Relaxed structures: Fm-3m PrH2(111) on P63mc AlN(10-10)

7 cells of PrH2(111) on 6 of AlN(10-10), with [12-3] along [0001]; the film is strained by +3.6% and −4.1% in the plane and +0.1% along its normal. The learned potential PET-MAD placed the film on the substrate, for up to three pairs of terminations. DFT then relaxed up to 6 Å on each side of the interface, with the rest of the substrate held and the rest of the film rigid, and the same atoms of each slab alone.

The interface (84 Al, 56 H, 84 N and 28 Pr atoms), relaxed in r2SCAN+rVV10:
252
Lattice="0 9.9436 0 -9.3047 -4.9718 0 0 0 43.2" pbc="T T F"
N -6.205 -1.884 6.518
N -6.205 3.088 6.518
N -3.103 3.088 6.518
N -0.002 3.088 6.518
N -3.103 8.06 6.518
N -0.002 8.06 6.518
Al -6.206 -0.134 6.714
Al -3.104 -0.134 6.714
Al -6.206 4.838 6.714
Al -3.104 4.838 6.714
Al -0.003 4.838 6.714
Al -0.003 9.81 6.714
Al -7.755 -2.468 7.284
Al -4.653 -2.468 7.284
N -7.756 0.605 7.347
N -4.655 0.605 7.347
N -1.553 0.605 7.347
Al -7.755 2.504 7.284
Al -4.653 2.504 7.284
Al -1.552 2.504 7.284
N -7.756 5.576 7.347
N -4.655 5.576 7.347
N -1.553 5.576 7.347
Al -1.552 7.476 7.284
N -7.755 -1.907 9.157
N -4.654 -1.907 9.157
Al -7.755 -0.022 9.193
Al -4.654 -0.023 9.193
Al -1.552 -0.022 9.193
N -7.755 3.065 9.157
N -4.654 3.065 9.157
N -1.552 3.065 9.157
Al -7.755 4.949 9.193
Al -4.654 4.949 9.193
Al -1.552 4.949 9.193
N -1.552 8.037 9.157
Al -6.204 -2.482 10.04
N -6.205 0.586 10.044
N -3.103 0.586 10.044
N -0.002 0.586 10.044
Al -6.204 2.49 10.04
Al -3.103 2.49 10.04
Al -0.001 2.49 10.04
N -6.205 5.558 10.044
N -3.103 5.558 10.044
N -0.002 5.558 10.044
Al -3.103 7.461 10.04
Al -0.001 7.461 10.04
N -6.203 -1.906 11.838
Al -6.203 -0.008 11.838
Al -3.102 -0.008 11.838
N -6.203 3.066 11.838
N -3.102 3.066 11.838
N 0 3.066 11.838
Al -6.203 4.963 11.838
Al -3.102 4.963 11.838
Al 0 4.963 11.838
N -3.102 8.038 11.838
N 0 8.038 11.838
Al 0 9.935 11.838
Al -7.754 -2.494 12.733
N -7.754 0.58 12.733
N -4.652 0.58 12.733
N -1.551 0.58 12.733
Al -7.754 2.478 12.733
Al -4.652 2.478 12.733
Al -1.551 2.478 12.733
N -7.754 5.552 12.733
N -4.652 5.552 12.733
N -1.551 5.552 12.733
Al -4.652 7.449 12.733
Al -1.551 7.449 12.733
N -7.754 -1.906 14.524
N -4.652 -1.906 14.524
Al -7.754 -0.008 14.524
Al -4.652 -0.008 14.524
Al -1.551 -0.008 14.524
N -7.754 3.066 14.524
N -4.652 3.066 14.524
N -1.551 3.066 14.524
Al -7.754 4.963 14.524
Al -4.652 4.963 14.524
Al -1.551 4.963 14.524
N -1.551 8.038 14.524
Al -6.203 -2.494 15.42
N -6.203 0.58 15.42
N -3.102 0.58 15.42
N 0 0.58 15.42
Al -6.203 2.477 15.42
Al -3.102 2.478 15.42
Al 0 2.478 15.42
N -6.203 5.552 15.42
N -3.102 5.552 15.42
N 0 5.552 15.42
Al -3.102 7.449 15.42
Al 0 7.449 15.42
N -6.203 -1.906 17.21
Al -6.203 -0.008 17.21
Al -3.102 -0.008 17.21
N -6.203 3.066 17.21
N -3.102 3.066 17.21
N 0 3.066 17.21
Al -6.203 4.963 17.21
Al -3.102 4.963 17.21
Al 0 4.963 17.21
N -3.102 8.038 17.21
N 0 8.038 17.21
Al 0 9.935 17.21
Al -7.754 -2.494 18.105
N -7.754 0.58 18.105
N -4.652 0.58 18.105
N -1.551 0.58 18.105
Al -7.754 2.478 18.105
Al -4.652 2.478 18.105
Al -1.551 2.478 18.105
N -7.754 5.552 18.105
N -4.652 5.552 18.105
N -1.551 5.552 18.105
Al -4.652 7.449 18.105
Al -1.551 7.449 18.105
N -7.761 -1.898 19.921
N -4.654 -1.899 19.902
Al -7.763 0.001 19.926
Al -4.659 -0.003 19.906
Al -1.547 0 19.91
N -7.757 3.072 19.883
N -4.653 3.083 19.871
N -1.543 3.068 19.892
Al -7.753 4.978 19.91
Al -4.646 4.983 19.903
Al -1.545 4.965 19.909
N -1.542 8.044 19.88
Al -6.197 2.483 20.741
Al -3.109 2.48 20.74
N -9.302 -4.378 20.805
Al -6.202 -2.471 20.798
N -6.204 0.589 20.822
N -3.114 0.591 20.789
Al -0.013 2.485 20.811
N -0.01 5.534 20.84
N -6.194 5.582 20.796
N -3.09 5.56 20.796
Al -0.004 7.432 20.768
Al -3.081 7.451 20.767
N -9.284 3.057 22.529
N -6.178 3.112 22.503
N -3.104 3.09 22.505
N -3.067 8.064 22.534
N -6.213 -1.838 22.646
Al -3.129 0.003 22.606
Al -9.291 4.94 22.618
Al -6.159 5.004 22.609
Al -3.082 4.986 22.619
Al -6.221 0.081 22.68
N -0.053 3.075 22.674
Al -0.033 5.002 22.717
Al -7.711 2.478 23.318
Al -4.601 7.447 23.334
Al -7.775 -2.558 23.39
N -1.553 0.51 23.443
Al -1.652 2.337 23.367
Al -4.647 2.504 23.352
N -7.728 5.557 23.459
N -4.62 5.626 23.478
Al -1.507 7.459 23.5
N -7.78 0.638 23.559
N -4.646 0.642 23.579
N -1.591 5.553 23.61
H -7.67 3.205 24.817
H -4.227 -1.977 24.949
H -2.193 2.474 24.993
H -7.784 -2.266 25.099
Pr -1.997 -0.265 25.82
Pr -3.309 5.876 25.813
Pr -6.043 -0.895 25.944
Pr -7.188 5.243 25.884
H -6.558 1.229 25.957
Pr -8.762 1.806 26.142
Pr -0.573 3.369 26.241
H -5.074 4.528 26.305
Pr -4.649 2.283 26.354
H -0.148 1.048 26.621
H -5.529 6.811 26.681
H -4.098 0.045 26.81
H -2.801 3.781 26.845
H -1.783 7.591 26.806
H -8.094 -0.325 26.869
H -6.905 3.141 26.934
H -1.224 5.431 26.996
H -5.948 -1.002 28.314
H -1.997 -0.32 28.34
H -3.392 6.041 28.291
H -7.29 5.349 28.351
H -8.665 1.808 28.457
H -0.638 3.249 28.484
H -4.68 2.634 28.604
Pr -0.184 1.023 29.122
Pr -4.16 0.353 29.242
Pr -5.544 6.752 29.187
Pr -1.579 7.447 29.184
Pr -8.087 -0.377 29.287
Pr -6.889 3.207 29.291
Pr -2.838 3.901 29.283
H -7.691 -2.571 30.031
H -3.714 -1.844 30.001
H -6.343 1.022 30.046
H -2.341 1.712 30.043
H -9.082 3.839 30.031
H -5.042 4.591 30.034
H -1.008 5.275 30.032
H -8.149 -0.393 31.566
H -4.161 0.318 31.566
H -0.173 1.028 31.566
H -6.82 3.159 31.566
H -2.832 3.869 31.566
H -5.49 6.71 31.566
H -1.503 7.42 31.566
Pr -7.664 -2.585 32.43
Pr -3.677 -1.874 32.43
Pr -6.335 0.967 32.43
Pr -2.348 1.677 32.43
Pr -8.994 3.808 32.43
Pr -5.006 4.518 32.43
Pr -1.018 5.228 32.43
H -5.859 -1.216 33.316
H -1.871 -0.506 33.316
H -8.517 1.625 33.316
H -4.529 2.336 33.316
H -0.541 3.046 33.316
H -7.188 5.177 33.316
H -3.2 5.887 33.316
H -7.665 -2.604 34.87
H -3.677 -1.894 34.87
H -6.335 0.947 34.87
H -2.348 1.657 34.87
H -8.994 3.788 34.87
H -5.006 4.498 34.87
H -1.018 5.208 34.87
Pr -5.85 -1.236 35.655
Pr -1.862 -0.525 35.655
Pr -8.509 1.605 35.655
Pr -4.521 2.316 35.655
Pr -0.533 3.026 35.655
Pr -7.179 5.157 35.655
Pr -3.192 5.867 35.655
H -8.036 -0.576 36.609
H -4.049 0.134 36.609
H -0.061 0.845 36.609
H -6.707 2.975 36.609
H -2.719 3.686 36.609
H -5.378 6.527 36.609
H -1.39 7.237 36.609

The strained slab of Fm-3m PrH2(111) alone (56 H and 28 Pr atoms), relaxed in r2SCAN+rVV10:
84
Lattice="0 9.9436 0 -9.3047 -4.9718 0 0 0 25.6" pbc="T T F"
H -7.809 -2.294 7.148
H -3.821 -1.583 7.148
H -6.48 1.258 7.148
H -2.492 1.968 7.148
H -9.138 4.099 7.148
H -5.15 4.809 7.148
H -1.163 5.519 7.148
Pr -6.012 -0.915 8.103
Pr -2.024 -0.204 8.103
Pr -8.671 1.926 8.103
Pr -4.683 2.637 8.103
Pr -0.695 3.347 8.103
Pr -7.341 5.478 8.103
Pr -3.353 6.188 8.103
H -8.193 -0.261 8.799
H -4.205 0.449 8.799
H -0.217 1.159 8.799
H -6.863 3.29 8.799
H -2.876 4 8.799
H -5.534 6.841 8.799
H -1.546 7.551 8.799
H -5.99 -0.95 10.395
H -2.003 -0.239 10.395
H -8.649 1.891 10.395
H -4.661 2.602 10.395
H -0.674 3.312 10.395
H -7.32 5.443 10.395
H -3.332 6.153 10.395
Pr -8.173 -0.29 11.22
Pr -4.185 0.42 11.22
Pr -0.198 1.13 11.22
Pr -6.844 3.261 11.22
Pr -2.856 3.971 11.22
Pr -5.515 6.812 11.22
Pr -1.527 7.522 11.22
H -7.694 -2.471 12.05
H -3.707 -1.761 12.05
H -6.365 1.08 12.05
H -2.377 1.79 12.05
H -9.024 3.921 12.05
H -5.036 4.631 12.05
H -1.048 5.342 12.05
H -8.161 -0.313 13.58
H -4.173 0.397 13.58
H -0.185 1.107 13.58
H -6.832 3.238 13.58
H -2.844 3.948 13.58
H -5.502 6.789 13.58
H -1.515 7.5 13.58
Pr -7.676 -2.505 14.444
Pr -3.689 -1.795 14.444
Pr -6.347 1.046 14.444
Pr -2.359 1.756 14.444
Pr -9.006 3.887 14.444
Pr -5.018 4.597 14.444
Pr -1.03 5.308 14.444
H -5.87 -1.137 15.33
H -1.883 -0.426 15.33
H -8.529 1.704 15.33
H -4.541 2.415 15.33
H -0.553 3.125 15.33
H -7.2 5.256 15.33
H -3.212 5.966 15.33
H -7.676 -2.525 16.884
H -3.689 -1.815 16.884
H -6.347 1.026 16.884
H -2.359 1.736 16.884
H -9.006 3.867 16.884
H -5.018 4.577 16.884
H -1.03 5.288 16.884
Pr -5.862 -1.156 17.668
Pr -1.874 -0.446 17.668
Pr -8.521 1.685 17.668
Pr -4.533 2.395 17.668
Pr -0.545 3.105 17.668
Pr -7.191 5.236 17.668
Pr -3.204 5.946 17.668
H -8.048 -0.497 18.622
H -4.061 0.214 18.622
H -0.073 0.924 18.622
H -6.719 3.055 18.622
H -2.731 3.765 18.622
H -5.39 6.606 18.622
H -1.402 7.316 18.622
